Relaxed structures from a DFT study of O in place of N at the 180° domain wall on (21-30) in wurtzite AlN

They can include metastable forms and reference structures, such as a clean host or a free molecule. Learned potentials proposed many of the starting structures, and made any amorphous part.

The defect with the wall at one place (Al108N107O, charge +1), relaxed in r2SCAN+rVV10:
216
Lattice="9.6921 0 0 0 8.5401 0 0 3.0522 28.6031" pbc="T T T"
N 2.537 0.246 0.382
N 7.383 0.246 0.381
Al 4.47 0.259 0.389
Al 9.316 0.259 0.388
N 0.114 2.069 0.736
Al 2.047 2.054 0.737
N 4.96 2.069 0.736
Al 6.893 2.054 0.737
N 2.535 5.744 1.442
Al 4.47 5.748 1.449
N 7.382 5.744 1.442
Al 9.316 5.748 1.449
N 0.127 7.57 1.782
Al 2.028 7.563 1.771
N 4.973 7.57 1.782
Al 6.874 7.563 1.77
N 2.549 2.69 2.485
Al 4.451 2.69 2.478
N 7.395 2.69 2.485
Al 9.297 2.69 2.478
N 0.126 4.516 2.839
Al 2.03 4.519 2.828
N 4.972 4.517 2.839
Al 6.876 4.519 2.827
N 2.547 8.179 3.541
Al 4.452 8.182 3.54
N 7.393 8.179 3.54
Al 9.298 8.182 3.54
N 0.125 1.471 3.895
Al 2.031 1.467 3.889
N 4.97 1.471 3.895
Al 6.876 1.468 3.888
N 2.548 5.127 4.599
Al 4.453 5.129 4.595
N 7.394 5.127 4.598
Al 9.299 5.128 4.594
Al 2.032 6.958 4.941
Al 6.877 6.958 4.94
N 0.125 6.958 4.951
N 4.971 6.959 4.951
Al 4.454 2.079 5.648
Al 9.3 2.079 5.647
N 2.548 2.078 5.657
N 7.394 2.078 5.656
N 0.125 3.909 6.01
Al 2.031 3.908 5.998
N 4.971 3.909 6.01
Al 6.877 3.908 5.997
N 2.548 7.568 6.714
Al 4.454 7.569 6.704
N 7.394 7.568 6.711
Al 9.3 7.569 6.702
N 0.125 0.858 7.066
Al 2.031 0.857 7.055
N 4.971 0.858 7.066
Al 6.877 0.857 7.053
N 2.548 4.519 7.772
Al 4.454 4.519 7.761
N 7.394 4.519 7.77
Al 9.301 4.519 7.759
N 0.126 6.349 8.124
Al 2.032 6.348 8.109
N 4.969 6.35 8.125
Al 6.874 6.348 8.105
N 2.547 1.466 8.829
Al 4.453 1.469 8.814
N 7.394 1.466 8.826
Al 9.3 1.469 8.811
N 0.127 3.297 9.181
Al 2.033 3.294 9.162
N 4.969 3.298 9.183
Al 6.873 3.293 9.157
N 2.548 6.959 9.89
Al 4.454 6.959 9.877
N 7.397 6.962 9.88
Al 9.297 6.962 9.867
N 0.128 8.786 10.238
Al 2.032 8.789 10.23
N 4.97 8.787 10.237
Al 6.872 8.788 10.224
N 2.553 3.908 10.942
Al 4.456 3.913 10.936
N 7.397 3.906 10.932
Al 9.293 3.91 10.922
Al 6.899 5.726 11.245
N 0.106 5.73 11.282
Al 2.051 5.724 11.258
N 4.965 5.735 11.283
N 2.534 9.413 11.992
Al 4.47 9.422 11.971
N 7.384 9.409 11.983
Al 9.31 9.422 11.963
N 0.106 2.697 12.339
Al 2.049 2.685 12.32
N 4.967 2.69 12.343
Al 6.897 2.678 12.309
Al 0.208 6.408 13.05
N 2.111 6.343 13.123
N 7.027 6.344 13.101
Al 5.076 6.363 13.094
Al 2.64 8.161 13.46
N 4.573 8.161 13.451
Al 7.474 8.171 13.456
N 9.407 8.171 13.464
Al 0.204 3.247 14.155
N 2.112 3.331 14.17
Al 5.074 3.302 14.162
N 7.029 3.315 14.155
Al 2.681 5.13 14.491
N 4.579 5.131 14.494
Al 7.425 5.13 14.492
O 9.364 5.13 14.495
Al 0.237 8.794 15.202
N 2.135 8.802 15.202
Al 5.074 8.791 15.197
N 6.978 8.798 15.201
N 4.559 2.084 15.544
Al 2.655 2.091 15.556
Al 7.492 2.08 15.563
N 9.397 2.084 15.557
N 2.117 5.74 16.237
N 7.005 5.741 16.245
Al 5.085 5.747 16.269
Al 0.241 5.77 16.34
Al 2.657 7.58 16.614
N 4.561 7.568 16.604
Al 7.492 7.582 16.617
N 9.401 7.571 16.599
Al 0.236 2.686 17.33
N 2.138 2.692 17.311
Al 5.074 2.69 17.322
N 6.98 2.691 17.311
Al 2.656 4.517 17.673
N 4.562 4.526 17.655
Al 7.491 4.514 17.678
N 9.401 4.519 17.652
Al 0.23 8.187 18.387
N 2.134 8.18 18.363
Al 5.075 8.181 18.38
N 6.982 8.181 18.365
Al 2.655 10.01 18.732
N 4.559 10.011 18.716
Al 7.495 10.011 18.733
N 9.402 10.011 18.717
Al 0.23 5.131 19.445
N 2.134 5.13 19.417
Al 5.075 5.133 19.437
N 6.982 5.13 19.419
Al 2.653 6.961 19.787
N 4.559 6.961 19.774
Al 7.497 6.961 19.788
N 9.404 6.96 19.772
Al 0.229 10.62 20.495
N 2.135 10.62 20.478
Al 5.075 10.621 20.492
N 6.981 10.62 20.48
Al 2.653 3.909 20.842
N 4.558 3.911 20.829
Al 7.496 3.909 20.843
N 9.403 3.91 20.829
Al 0.229 7.571 21.549
N 2.134 7.569 21.534
Al 5.075 7.571 21.548
N 6.981 7.57 21.535
Al 2.652 9.399 21.899
N 4.558 9.4 21.888
Al 7.497 9.399 21.9
N 9.403 9.4 21.888
Al 0.229 4.52 22.605
N 2.134 4.519 22.59
Al 5.074 4.52 22.603
N 6.981 4.52 22.591
N 4.558 6.35 22.945
N 9.403 6.349 22.944
Al 2.652 6.349 22.954
Al 7.497 6.349 22.954
N 2.135 10.009 23.65
Al 0.228 10.01 23.661
Al 5.074 10.011 23.661
N 6.981 10.01 23.65
Al 2.653 3.3 24.007
N 4.558 3.301 24.002
Al 7.498 3.3 24.008
N 9.404 3.301 24.002
Al 0.229 6.96 24.713
N 2.135 6.957 24.706
Al 5.075 6.961 24.713
N 6.981 6.958 24.706
Al 2.653 8.786 25.062
N 4.558 8.789 25.06
Al 7.499 8.786 25.062
N 9.404 8.789 25.06
Al 0.23 3.909 25.774
N 2.133 3.911 25.762
Al 5.075 3.909 25.774
N 6.979 3.911 25.762
Al 2.654 5.738 26.124
N 4.556 5.738 26.116
Al 7.5 5.738 26.124
N 9.402 5.738 26.116
Al 0.231 9.405 26.831
N 2.132 9.398 26.819
Al 5.077 9.405 26.831
N 6.978 9.398 26.819
Al 2.635 11.22 27.152
N 4.57 11.225 27.158
Al 7.481 11.22 27.152
N 9.416 11.224 27.158
Al 0.213 6.374 27.864
N 2.145 6.359 27.865
Al 5.059 6.374 27.865
N 6.991 6.359 27.865
Al 2.635 8.169 28.213
N 4.568 8.182 28.219
Al 7.482 8.169 28.213
N 9.414 8.182 28.219

The defect with the wall at one place (Al108N107O, charge +1), relaxed in r2SCAN+rVV10:
216
Lattice="9.6921 0 0 0 8.5401 0 0 3.0522 28.6031" pbc="T T T"
N 2.538 0.246 0.382
N 7.384 0.246 0.382
Al 4.47 0.259 0.389
Al 9.316 0.259 0.389
N 0.114 2.068 0.736
Al 2.047 2.054 0.737
N 4.96 2.068 0.736
Al 6.893 2.054 0.737
N 2.536 5.743 1.443
Al 4.471 5.748 1.449
N 7.382 5.744 1.443
Al 9.317 5.748 1.449
N 0.128 7.57 1.783
Al 2.029 7.563 1.771
N 4.974 7.57 1.783
Al 6.875 7.563 1.771
N 2.55 2.69 2.486
Al 4.452 2.69 2.478
N 7.396 2.69 2.486
Al 9.299 2.69 2.478
N 0.127 4.516 2.839
Al 2.031 4.519 2.828
N 4.973 4.517 2.839
Al 6.877 4.519 2.828
N 2.549 8.179 3.541
Al 4.453 8.182 3.54
N 7.395 8.179 3.541
Al 9.3 8.182 3.54
N 0.126 1.47 3.895
Al 2.032 1.467 3.889
N 4.972 1.47 3.895
Al 6.878 1.467 3.889
N 2.549 5.127 4.599
Al 4.454 5.128 4.595
N 7.395 5.127 4.599
Al 9.301 5.128 4.594
Al 2.033 6.958 4.942
Al 6.879 6.957 4.942
N 0.126 6.958 4.952
N 4.972 6.959 4.952
Al 4.456 2.079 5.648
Al 9.302 2.079 5.648
N 2.55 2.078 5.657
N 7.396 2.078 5.657
N 0.127 3.908 6.01
Al 2.033 3.908 5.998
N 4.973 3.909 6.01
Al 6.879 3.908 5.997
N 2.55 7.568 6.715
Al 4.456 7.569 6.704
N 7.396 7.567 6.714
Al 9.302 7.569 6.703
N 0.127 0.858 7.067
Al 2.033 0.858 7.055
N 4.973 0.859 7.067
Al 6.879 0.857 7.054
N 2.55 4.519 7.771
Al 4.456 4.519 7.76
N 7.397 4.518 7.77
Al 9.302 4.518 7.759
N 0.128 6.347 8.125
Al 2.035 6.348 8.111
N 4.973 6.349 8.125
Al 6.878 6.347 8.109
N 2.549 1.468 8.83
Al 4.456 1.469 8.816
N 7.396 1.467 8.829
Al 9.303 1.468 8.816
N 0.129 3.299 9.182
Al 2.035 3.299 9.164
N 4.972 3.299 9.182
Al 6.876 3.297 9.16
N 2.548 6.957 9.89
Al 4.454 6.961 9.87
N 7.399 6.955 9.888
Al 9.303 6.963 9.864
N 0.128 8.788 10.241
Al 2.034 8.788 10.223
N 4.97 8.788 10.239
Al 6.875 8.785 10.219
N 2.552 3.912 10.942
Al 4.457 3.905 10.934
N 7.398 3.911 10.935
Al 9.298 3.904 10.924
N 0.13 5.731 11.302
Al 2.038 5.736 11.287
N 4.976 5.738 11.295
Al 6.873 5.732 11.274
N 2.548 9.405 12.002
Al 4.452 9.404 11.992
N 7.402 9.394 11.995
Al 9.299 9.403 11.988
N 0.105 2.691 12.34
Al 2.05 2.689 12.317
N 4.967 2.683 12.337
Al 6.9 2.677 12.305
Al 4.466 6.379 13.021
Al 9.3 6.418 12.977
N 2.53 6.353 13.053
N 7.407 6.352 13.052
N 0.118 8.174 13.399
Al 2.058 8.174 13.388
N 4.962 8.177 13.389
Al 6.889 8.181 13.385
N 7.026 3.307 14.15
Al 0.2 3.258 14.155
N 2.111 3.329 14.168
Al 5.077 3.298 14.156
Al 2.683 5.106 14.517
N 4.611 5.12 14.504
Al 7.372 5.122 14.502
O 9.369 5.106 14.523
Al 0.216 8.802 15.228
N 2.145 8.807 15.216
Al 5.054 8.799 15.223
N 6.992 8.801 15.214
N 4.556 2.087 15.544
Al 2.654 2.085 15.555
Al 7.494 2.075 15.56
N 9.396 2.088 15.558
N 2.112 5.739 16.232
N 6.999 5.745 16.249
Al 5.085 5.747 16.269
Al 0.232 5.76 16.32
Al 2.653 7.581 16.607
N 4.555 7.564 16.605
Al 7.492 7.584 16.612
N 9.397 7.563 16.598
Al 0.235 2.688 17.331
N 2.136 2.693 17.311
Al 5.073 2.693 17.323
N 6.978 2.693 17.309
Al 2.653 4.517 17.674
N 4.558 4.528 17.657
Al 7.491 4.514 17.679
N 9.4 4.52 17.652
Al 0.229 8.183 18.387
N 2.132 8.178 18.361
Al 5.074 8.181 18.382
N 6.98 8.179 18.364
Al 2.652 10.009 18.73
N 4.557 10.01 18.715
Al 7.492 10.01 18.731
N 9.401 10.009 18.715
Al 0.228 5.131 19.442
N 2.132 5.131 19.416
Al 5.073 5.133 19.437
N 6.98 5.13 19.42
Al 2.651 6.961 19.786
N 4.556 6.961 19.774
Al 7.495 6.961 19.787
N 9.401 6.959 19.772
Al 0.227 10.619 20.493
N 2.133 10.619 20.477
Al 5.073 10.62 20.491
N 6.979 10.62 20.478
Al 2.65 3.908 20.841
N 4.556 3.91 20.829
Al 7.495 3.908 20.843
N 9.401 3.909 20.828
Al 0.227 7.57 21.549
N 2.133 7.569 21.534
Al 5.073 7.571 21.548
N 6.979 7.569 21.535
Al 2.65 9.399 21.898
N 4.556 9.4 21.888
Al 7.496 9.399 21.899
N 9.402 9.399 21.888
Al 0.227 4.52 22.604
N 2.133 4.519 22.59
Al 5.073 4.52 22.603
N 6.979 4.519 22.591
N 4.556 6.349 22.945
N 9.402 6.349 22.944
Al 2.65 6.348 22.953
Al 7.496 6.349 22.954
N 2.134 10.009 23.65
N 6.98 10.009 23.65
Al 0.227 10.01 23.66
Al 5.073 10.01 23.66
Al 2.651 3.299 24.007
N 4.557 3.301 24.002
Al 7.497 3.299 24.007
N 9.403 3.3 24.002
Al 0.228 6.96 24.713
N 2.134 6.957 24.706
Al 5.074 6.96 24.713
N 6.98 6.957 24.706
Al 2.652 8.786 25.062
N 4.557 8.789 25.06
Al 7.498 8.786 25.062
N 9.403 8.789 25.06
Al 0.229 3.908 25.774
N 2.132 3.911 25.762
Al 5.075 3.909 25.774
N 6.978 3.911 25.762
Al 2.653 5.737 26.123
N 4.556 5.738 26.116
Al 7.499 5.737 26.124
N 9.402 5.737 26.116
Al 0.231 9.405 26.831
N 2.132 9.398 26.819
Al 5.077 9.405 26.831
N 6.978 9.398 26.819
Al 2.635 11.22 27.152
N 4.569 11.224 27.158
Al 7.481 11.22 27.152
N 9.415 11.224 27.158
Al 0.213 6.373 27.864
N 2.145 6.359 27.865
Al 5.059 6.373 27.865
N 6.991 6.359 27.865
Al 2.636 8.169 28.213
N 4.568 8.181 28.219
Al 7.482 8.169 28.213
N 9.414 8.181 28.219

The defect with the wall at one place (Al108N107O, charge +1), relaxed in r2SCAN+rVV10:
216
Lattice="9.6921 0 0 0 8.5401 0 0 3.0522 28.6031" pbc="T T T"
N 2.541 0.246 0.383
N 7.387 0.246 0.383
Al 4.473 0.259 0.39
Al 9.319 0.259 0.39
N 0.117 2.068 0.737
Al 2.05 2.054 0.738
N 4.964 2.068 0.737
Al 6.896 2.054 0.739
N 2.539 5.744 1.444
N 7.385 5.744 1.444
Al 4.474 5.748 1.451
Al 9.32 5.748 1.45
N 0.131 7.57 1.784
Al 2.032 7.563 1.772
N 4.977 7.57 1.784
Al 6.878 7.563 1.772
N 2.553 2.69 2.487
Al 4.456 2.69 2.479
N 7.399 2.69 2.487
Al 9.302 2.69 2.479
N 0.131 4.516 2.84
Al 2.034 4.519 2.829
N 4.977 4.517 2.841
Al 6.88 4.519 2.829
N 2.552 8.179 3.542
Al 4.457 8.182 3.542
N 7.398 8.179 3.543
Al 9.303 8.182 3.542
N 0.129 1.47 3.896
Al 2.035 1.467 3.89
N 4.975 1.47 3.896
Al 6.881 1.467 3.89
N 2.553 5.127 4.6
Al 4.458 5.128 4.596
N 7.399 5.127 4.6
Al 9.304 5.128 4.596
Al 2.037 6.958 4.943
Al 6.883 6.957 4.943
N 0.13 6.958 4.953
N 4.976 6.958 4.953
Al 4.459 2.079 5.649
Al 9.305 2.079 5.649
N 2.553 2.078 5.658
N 7.399 2.078 5.658
N 0.13 3.909 6.011
Al 2.037 3.908 6
N 4.976 3.909 6.011
Al 6.882 3.908 6
N 2.554 7.568 6.715
Al 4.46 7.569 6.705
N 7.4 7.567 6.716
Al 9.306 7.569 6.704
N 0.131 0.858 7.067
Al 2.037 0.857 7.055
N 4.976 0.858 7.068
Al 6.882 0.857 7.056
N 2.554 4.518 7.772
Al 4.46 4.519 7.761
N 7.4 4.518 7.773
Al 9.305 4.518 7.759
N 0.131 6.348 8.127
Al 2.038 6.348 8.111
N 4.977 6.349 8.127
Al 6.882 6.347 8.112
N 2.554 1.468 8.829
Al 4.46 1.468 8.816
N 7.401 1.468 8.829
Al 9.306 1.468 8.815
N 0.132 3.298 9.181
Al 2.039 3.297 9.165
N 4.976 3.298 9.183
Al 6.881 3.296 9.165
N 2.553 6.958 9.889
Al 4.461 6.961 9.874
N 7.401 6.958 9.893
Al 9.306 6.962 9.868
N 0.132 8.789 10.241
Al 2.038 8.79 10.222
N 4.976 8.79 10.239
Al 6.881 8.791 10.224
N 2.555 3.908 10.942
Al 4.462 3.908 10.929
N 7.398 3.907 10.941
Al 9.3 3.905 10.919
N 0.133 5.731 11.303
Al 2.04 5.732 11.272
N 4.975 5.74 11.301
Al 6.879 5.732 11.278
N 2.555 9.404 11.999
Al 4.461 9.396 11.992
N 7.404 9.404 12.002
Al 9.303 9.396 11.986
N 0.136 2.692 12.347
Al 2.04 2.688 12.335
Al 6.881 2.693 12.344
N 4.977 2.688 12.358
Al 4.448 6.362 13.043
Al 9.3 6.392 13.001
N 2.535 6.348 13.057
N 7.421 6.337 13.07
N 0.121 8.167 13.394
Al 2.059 8.182 13.381
N 4.963 8.168 13.389
Al 6.897 8.176 13.383
N 2.507 3.315 14.103
Al 4.457 3.309 14.089
N 7.421 3.341 14.095
Al 9.331 3.271 14.075
O 0.163 5.123 14.427
Al 6.849 5.12 14.436
Al 2.16 5.129 14.455
N 4.922 5.129 14.452
Al 0.219 8.804 15.222
N 2.146 8.792 15.214
Al 5.062 8.802 15.22
N 6.997 8.801 15.212
Al 2.635 2.055 15.584
N 4.565 2.072 15.561
Al 7.483 2.068 15.578
N 9.426 2.081 15.563
N 2.125 5.744 16.256
N 7.003 5.745 16.254
Al 5.065 5.754 16.296
Al 0.232 5.773 16.352
Al 2.66 7.58 16.611
N 4.556 7.569 16.608
Al 7.494 7.573 16.605
N 9.4 7.568 16.599
Al 0.236 2.687 17.325
N 2.134 2.694 17.317
Al 5.077 2.691 17.317
N 6.98 2.697 17.311
Al 2.657 4.514 17.678
N 4.556 4.523 17.661
Al 7.492 4.522 17.667
N 9.401 4.518 17.653
Al 0.23 8.188 18.389
N 2.134 8.18 18.363
Al 5.079 8.184 18.384
N 6.985 8.181 18.361
Al 2.656 10.009 18.736
N 4.56 10.012 18.717
Al 7.495 10.011 18.732
N 9.403 10.012 18.716
Al 0.229 5.131 19.447
N 2.133 5.13 19.419
Al 5.078 5.132 19.44
N 6.984 5.13 19.418
Al 2.653 6.961 19.787
N 4.559 6.961 19.774
Al 7.497 6.961 19.785
N 9.404 6.96 19.772
Al 0.229 10.62 20.494
N 2.135 10.62 20.48
Al 5.076 10.621 20.493
N 6.982 10.62 20.479
Al 2.653 3.909 20.844
N 4.559 3.911 20.831
Al 7.497 3.909 20.842
N 9.404 3.91 20.83
Al 0.23 7.571 21.55
N 2.135 7.57 21.535
Al 5.076 7.571 21.549
N 6.982 7.57 21.535
Al 2.653 9.399 21.901
N 4.559 9.4 21.889
Al 7.498 9.399 21.899
N 9.405 9.4 21.889
Al 0.229 4.52 22.605
N 2.135 4.519 22.592
Al 5.076 4.52 22.605
N 6.982 4.519 22.592
N 4.559 6.35 22.945
N 9.405 6.349 22.945
Al 2.653 6.349 22.955
Al 7.499 6.349 22.954
Al 0.229 10.01 23.662
N 2.136 10.009 23.651
Al 5.076 10.01 23.662
N 6.982 10.009 23.651
Al 2.654 3.3 24.008
N 4.559 3.301 24.003
Al 7.5 3.3 24.008
N 9.405 3.301 24.003
Al 0.231 6.96 24.714
N 2.136 6.957 24.707
Al 5.077 6.961 24.714
N 6.983 6.957 24.707
Al 2.655 8.786 25.063
N 4.56 8.789 25.061
Al 7.501 8.786 25.063
N 9.406 8.789 25.061
Al 0.232 3.909 25.775
N 2.135 3.911 25.763
Al 5.078 3.909 25.775
N 6.981 3.911 25.763
Al 2.656 5.738 26.125
N 4.559 5.738 26.117
Al 7.502 5.738 26.125
N 9.405 5.738 26.117
Al 0.234 9.405 26.832
N 2.135 9.398 26.82
Al 5.08 9.405 26.832
N 6.981 9.398 26.82
Al 2.637 11.22 27.154
N 4.572 11.224 27.16
Al 7.483 11.22 27.154
N 9.418 11.224 27.16
Al 0.215 6.373 27.866
N 2.148 6.359 27.866
Al 5.062 6.374 27.866
N 6.994 6.359 27.866
Al 2.639 8.169 28.215
N 4.571 8.182 28.221
Al 7.484 8.169 28.215
N 9.417 8.181 28.221

The defect with the wall at one place (Al108N107O, charge +1), relaxed in r2SCAN+rVV10:
216
Lattice="9.6921 0 0 0 8.5401 0 0 3.0522 28.6031" pbc="T T T"
N 2.541 0.246 0.383
N 7.387 0.246 0.383
Al 4.473 0.259 0.39
Al 9.319 0.259 0.39
N 0.117 2.069 0.737
Al 2.05 2.054 0.738
N 4.963 2.069 0.737
Al 6.896 2.054 0.739
N 2.539 5.744 1.444
N 7.385 5.744 1.444
Al 4.474 5.748 1.451
Al 9.32 5.748 1.45
N 0.131 7.57 1.784
Al 2.031 7.563 1.772
N 4.977 7.57 1.784
Al 6.878 7.563 1.772
N 2.553 2.69 2.487
Al 4.455 2.691 2.479
N 7.399 2.69 2.487
Al 9.301 2.69 2.479
N 0.13 4.517 2.84
Al 2.033 4.519 2.829
N 4.976 4.517 2.84
Al 6.879 4.519 2.829
N 2.551 8.179 3.542
Al 4.456 8.182 3.541
N 7.397 8.179 3.542
Al 9.302 8.182 3.541
N 0.128 1.471 3.896
Al 2.034 1.468 3.89
N 4.974 1.471 3.896
Al 6.88 1.468 3.89
N 2.552 5.127 4.6
Al 4.457 5.129 4.596
N 7.398 5.127 4.6
Al 9.303 5.128 4.596
Al 2.036 6.958 4.942
Al 6.881 6.958 4.943
N 0.129 6.958 4.953
N 4.975 6.959 4.953
Al 4.458 2.079 5.649
Al 9.304 2.079 5.649
N 2.552 2.079 5.658
N 7.398 2.078 5.658
N 0.129 3.909 6.011
Al 2.035 3.908 5.999
N 4.975 3.909 6.011
Al 6.881 3.908 6
N 2.552 7.568 6.715
Al 4.459 7.569 6.704
N 7.399 7.568 6.716
Al 9.304 7.569 6.704
N 0.129 0.858 7.068
Al 2.036 0.858 7.055
N 4.975 0.859 7.067
Al 6.881 0.858 7.056
N 2.552 4.519 7.772
Al 4.458 4.519 7.761
N 7.399 4.518 7.772
Al 9.304 4.519 7.759
N 0.13 6.348 8.126
Al 2.037 6.348 8.11
N 4.976 6.349 8.126
Al 6.881 6.348 8.112
N 2.552 1.468 8.829
Al 4.459 1.469 8.816
N 7.399 1.468 8.83
Al 9.304 1.469 8.814
N 0.13 3.299 9.182
Al 2.038 3.298 9.165
N 4.975 3.299 9.182
Al 6.88 3.297 9.165
N 2.552 6.958 9.887
Al 4.46 6.961 9.871
N 7.4 6.958 9.891
Al 9.304 6.962 9.867
N 0.131 8.788 10.24
Al 2.038 8.789 10.224
N 4.975 8.789 10.238
Al 6.881 8.79 10.226
N 2.553 3.91 10.942
Al 4.461 3.908 10.93
N 7.397 3.909 10.942
Al 9.3 3.906 10.922
N 0.132 5.734 11.302
Al 2.04 5.736 11.273
N 4.975 5.742 11.299
Al 6.879 5.736 11.279
N 2.551 9.4 12
Al 4.46 9.398 11.985
N 7.401 9.4 12.003
Al 9.303 9.399 11.98
Al 2.04 2.688 12.33
Al 6.878 2.69 12.335
N 0.132 2.696 12.353
N 4.974 2.689 12.356
Al 4.448 6.357 13.04
Al 9.303 6.385 13.003
N 7.421 6.339 13.071
N 2.533 6.352 13.057
N 0.133 8.17 13.41
Al 2.038 8.19 13.407
N 4.976 8.172 13.402
Al 6.878 8.184 13.41
Al 9.301 3.249 14.095
N 2.534 3.306 14.109
Al 4.447 3.29 14.109
N 7.421 3.326 14.111
O 0.162 5.117 14.425
N 4.919 5.126 14.448
Al 6.846 5.123 14.432
Al 2.168 5.128 14.45
Al 4.477 8.811 15.149
N 2.541 8.804 15.151
N 7.388 8.811 15.15
Al 9.315 8.817 15.15
N 0.122 2.092 15.499
Al 2.058 2.069 15.51
N 4.963 2.083 15.498
Al 6.894 2.078 15.507
N 2.126 5.736 16.252
N 7 5.738 16.252
Al 0.234 5.772 16.345
Al 5.065 5.754 16.292
Al 2.643 7.56 16.633
N 4.57 7.557 16.621
Al 7.475 7.553 16.627
N 9.415 7.557 16.61
N 2.148 2.696 17.329
Al 5.059 2.699 17.345
N 6.994 2.699 17.326
Al 0.216 2.696 17.35
Al 2.66 4.507 17.677
N 4.555 4.525 17.663
Al 7.495 4.515 17.666
N 9.401 4.522 17.653
Al 0.231 8.185 18.382
N 2.132 8.18 18.365
Al 5.08 8.182 18.378
N 6.983 8.182 18.364
Al 2.657 10.01 18.73
N 4.558 10.008 18.72
Al 7.497 10.013 18.727
N 9.402 10.008 18.718
Al 0.231 5.135 19.448
N 2.134 5.131 19.418
Al 5.08 5.135 19.442
N 6.985 5.131 19.418
Al 2.655 6.96 19.79
N 4.56 6.962 19.776
Al 7.498 6.96 19.788
N 9.405 6.962 19.773
Al 0.231 10.619 20.497
N 2.136 10.618 20.48
Al 5.078 10.62 20.496
N 6.983 10.619 20.479
Al 2.654 3.908 20.843
N 4.56 3.91 20.83
Al 7.497 3.909 20.841
N 9.405 3.909 20.829
N 2.136 7.57 21.536
Al 5.077 7.571 21.55
N 6.983 7.57 21.536
Al 0.23 7.571 21.55
Al 2.654 9.399 21.901
N 4.56 9.4 21.89
Al 7.499 9.4 21.9
N 9.405 9.4 21.89
Al 0.23 4.52 22.605
N 2.136 4.519 22.591
Al 5.077 4.52 22.605
N 6.983 4.519 22.591
N 4.56 6.349 22.946
N 9.406 6.349 22.945
Al 2.654 6.348 22.955
Al 7.5 6.349 22.955
Al 0.23 10.01 23.662
N 2.137 10.009 23.652
Al 5.077 10.01 23.662
N 6.983 10.009 23.652
Al 2.655 3.299 24.008
N 4.56 3.301 24.003
Al 7.501 3.3 24.008
N 9.406 3.301 24.003
Al 0.232 6.96 24.714
N 2.137 6.957 24.707
Al 5.078 6.96 24.714
N 6.984 6.957 24.707
Al 2.656 8.786 25.063
N 4.561 8.789 25.062
Al 7.502 8.786 25.063
N 9.407 8.789 25.062
Al 0.232 3.909 25.775
N 2.136 3.911 25.763
Al 5.078 3.909 25.775
N 6.982 3.911 25.763
Al 2.657 5.738 26.125
N 4.559 5.738 26.117
Al 7.503 5.738 26.125
N 9.405 5.738 26.117
Al 0.234 9.405 26.832
N 2.135 9.398 26.82
Al 5.08 9.405 26.832
N 6.981 9.398 26.82
Al 2.638 11.22 27.154
N 4.573 11.225 27.16
Al 7.484 11.22 27.154
N 9.419 11.224 27.16
Al 0.216 6.374 27.866
N 2.148 6.359 27.866
Al 5.062 6.374 27.866
N 6.994 6.359 27.866
Al 2.639 8.169 28.215
N 4.571 8.182 28.221
Al 7.485 8.169 28.215
N 9.417 8.182 28.221
